Relaxed structures from a DFT study of the aqueous equilibrium [Al(C5H7O2)(H2O)4]²⁺ + C5H7O2⁻ ⇌ [Al(C5H7O2)2(H2O)2]⁺ + 2 H2O; ligand, in any protonation state: acetylacetonate

They can include metastable forms and fragments. Learned potentials proposed many of the starting structures.

A dissolved species (1 Al, 10 C, 18 H and 6 O atoms, charge +1, singlet), relaxed in B3LYP-D4 in a continuum of water:
35
pbc="F F F"
Al -0.022 -0.003 0.023
C -2.766 -3.146 -0.252
C -1.441 -2.454 -0.335
O -1.434 -1.213 0.005
C -0.294 -3.141 -0.759
C 0.97 -2.538 -0.842
C 2.167 -3.319 -1.289
O 1.183 -1.303 -0.547
H -3.49 -2.618 -0.894
H -2.706 -4.199 -0.555
H -3.144 -3.08 0.781
H -0.387 -4.192 -1.029
H 1.919 -4.36 -1.529
H 2.607 -2.829 -2.174
H 2.931 -3.295 -0.495
C -2.17 3.257 1.523
C -0.998 2.507 0.971
O -1.199 1.263 0.711
C 0.232 3.147 0.759
C 1.357 2.488 0.241
C 2.646 3.22 0.026
O 1.359 1.242 -0.079
H -1.933 4.308 1.727
H -3.006 3.198 0.806
H -2.508 2.767 2.451
H 0.317 4.204 1.005
H 2.923 3.156 -1.039
H 3.445 2.719 0.597
H 2.582 4.273 0.327
O 0.433 -0.488 1.889
O -0.506 0.489 -1.836
H 0.442 0.216 2.558
H 1.234 -1.02 2.035
H 0.17 0.933 -2.376
H -0.912 -0.189 -2.401

A dissolved species (1 Al, 10 C, 18 H and 6 O atoms, charge +1, singlet), relaxed in B3LYP-D4 in a continuum of water:
35
pbc="F F F"
Al -0.013 -0.018 0.002
C -4.033 -1.125 0.341
C -2.605 -1.216 -0.1
O -1.828 -0.276 0.312
C -2.168 -2.271 -0.915
C -0.84 -2.397 -1.349
C -0.42 -3.542 -2.218
O 0.086 -1.56 -1.036
H -4.641 -1.952 -0.043
H -4.07 -1.119 1.443
H -4.455 -0.165 0
H -2.89 -3.025 -1.223
H -1.254 -4.215 -2.451
H 0.379 -4.106 -1.71
H 0.009 -3.146 -3.154
C 4.046 0.98 -0.166
C 2.596 1.127 0.181
O 1.826 0.175 -0.214
C 2.135 2.244 0.894
C 0.789 2.425 1.244
C 0.35 3.633 2.011
O -0.138 1.586 0.939
H 4.649 1.821 0.199
H 4.147 0.9 -1.261
H 4.426 0.038 0.262
H 2.856 3.004 1.191
H -0.136 3.309 2.947
H -0.411 4.176 1.425
H 1.185 4.306 2.243
O -0.398 1.004 -1.652
O 0.36 -1.048 1.65
H 1.118 -0.781 2.198
H -0.01 1.89 -1.747
H -0.38 -1.209 2.259
H -0.266 0.552 -2.502

A dissolved species (1 Al, 10 C, 18 H and 6 O atoms, charge +1, singlet), relaxed in B3LYP-D4 in a continuum of water:
35
pbc="F F F"
Al 0.046 0.041 -0.862
C 4.074 -0.952 -0.425
C 2.787 -0.238 -0.152
O 1.797 -0.558 -0.914
C 2.693 0.715 0.87
C 1.516 1.431 1.151
C 1.482 2.451 2.248
O 0.421 1.265 0.501
H 4.876 -0.637 0.253
H 4.376 -0.764 -1.469
H 3.911 -2.038 -0.327
H 3.579 0.922 1.468
H 0.708 2.167 2.979
H 2.449 2.549 2.756
H 1.185 3.425 1.826
C -1.696 -2.614 1.869
C -1.619 -1.506 0.864
O -0.46 -1.284 0.357
C -2.766 -0.773 0.513
C -2.756 0.263 -0.431
C -4.014 0.993 -0.787
O -1.691 0.65 -1.046
H -1.006 -2.395 2.7
H -2.711 -2.753 2.26
H -1.349 -3.55 1.401
H -3.711 -1.031 0.988
H -4.198 0.886 -1.869
H -3.876 2.068 -0.588
H -4.882 0.623 -0.228
O 0.514 1.42 -2.2
O -0.277 -1.232 -2.341
H 1.391 1.356 -2.616
H -0.117 1.621 -2.912
H 0.428 -1.382 -2.993
H -1.104 -1.137 -2.842

A dissolved species with 12 outer waters (1 Al, 10 C, 42 H and 18 O atoms, charge +1, singlet), relaxed in B3LYP-D4 in a continuum of water:
71
pbc="F F F"
Al 0.241 0.735 0.854
C 4.145 -0.06 2.131
C 2.818 0.631 2.082
O 1.916 0.062 1.352
C 2.589 1.808 2.804
C 1.339 2.456 2.857
C 1.14 3.653 3.735
O 0.317 2.07 2.186
H 4.868 0.471 2.762
H 4.54 -0.149 1.106
H 4.005 -1.085 2.512
H 3.405 2.213 3.399
H 0.326 3.445 4.448
H 2.049 3.925 4.285
H 0.814 4.504 3.115
C -2.158 -1.684 3.324
C -1.834 -0.659 2.282
O -0.591 -0.443 2.069
C -2.86 0.014 1.592
C -2.62 0.989 0.621
C -3.752 1.658 -0.094
O -1.433 1.367 0.273
H -1.724 -1.367 4.287
H -3.238 -1.835 3.441
H -1.677 -2.638 3.052
H -3.893 -0.236 1.827
H -3.687 1.417 -1.168
H -3.65 2.751 -0.003
H -4.729 1.342 0.291
O 1.111 1.969 -0.365
O 0.203 -0.616 -0.503
H 1.948 1.659 -0.824
H 0.541 2.414 -1.04
H 1.056 -0.895 -0.95
H -0.489 -0.576 -1.232
O 1.761 -2.786 1.753
H 0.858 -3.019 1.46
H 1.815 -1.819 1.605
O 0.492 -4.48 -1.808
H 0.169 -5.323 -2.16
H 0.411 -3.824 -2.544
O -1.545 -0.83 -2.433
H -1.936 -0.034 -2.873
H -2.268 -1.348 -2.005
O 2.912 -3.757 -0.583
H 2.584 -3.459 0.3
H 2.128 -4.179 -0.997
O 0.369 -2.382 -3.573
H 0.308 -2.449 -4.537
H -0.387 -1.812 -3.28
O -1.474 5.639 -1.596
H -0.7 6.167 -1.34
H -1.788 6.052 -2.416
O -0.907 2.961 -1.883
H -1.324 2.519 -1.109
H -1.103 3.923 -1.786
O 3.315 1.067 -1.502
H 3.049 0.142 -1.731
H 3.542 1.489 -2.345
O 2.326 -1.427 -1.874
H 1.778 -1.744 -2.628
H 2.651 -2.249 -1.422
O -2.328 1.46 -3.68
H -3.264 1.692 -3.581
H -1.844 2.096 -3.097
O -0.757 -3.15 0.301
H -0.359 -3.689 -0.421
H -0.449 -2.24 0.108
O -3.171 -2.472 -0.948
H -2.391 -2.811 -0.448
H -3.51 -3.239 -1.434
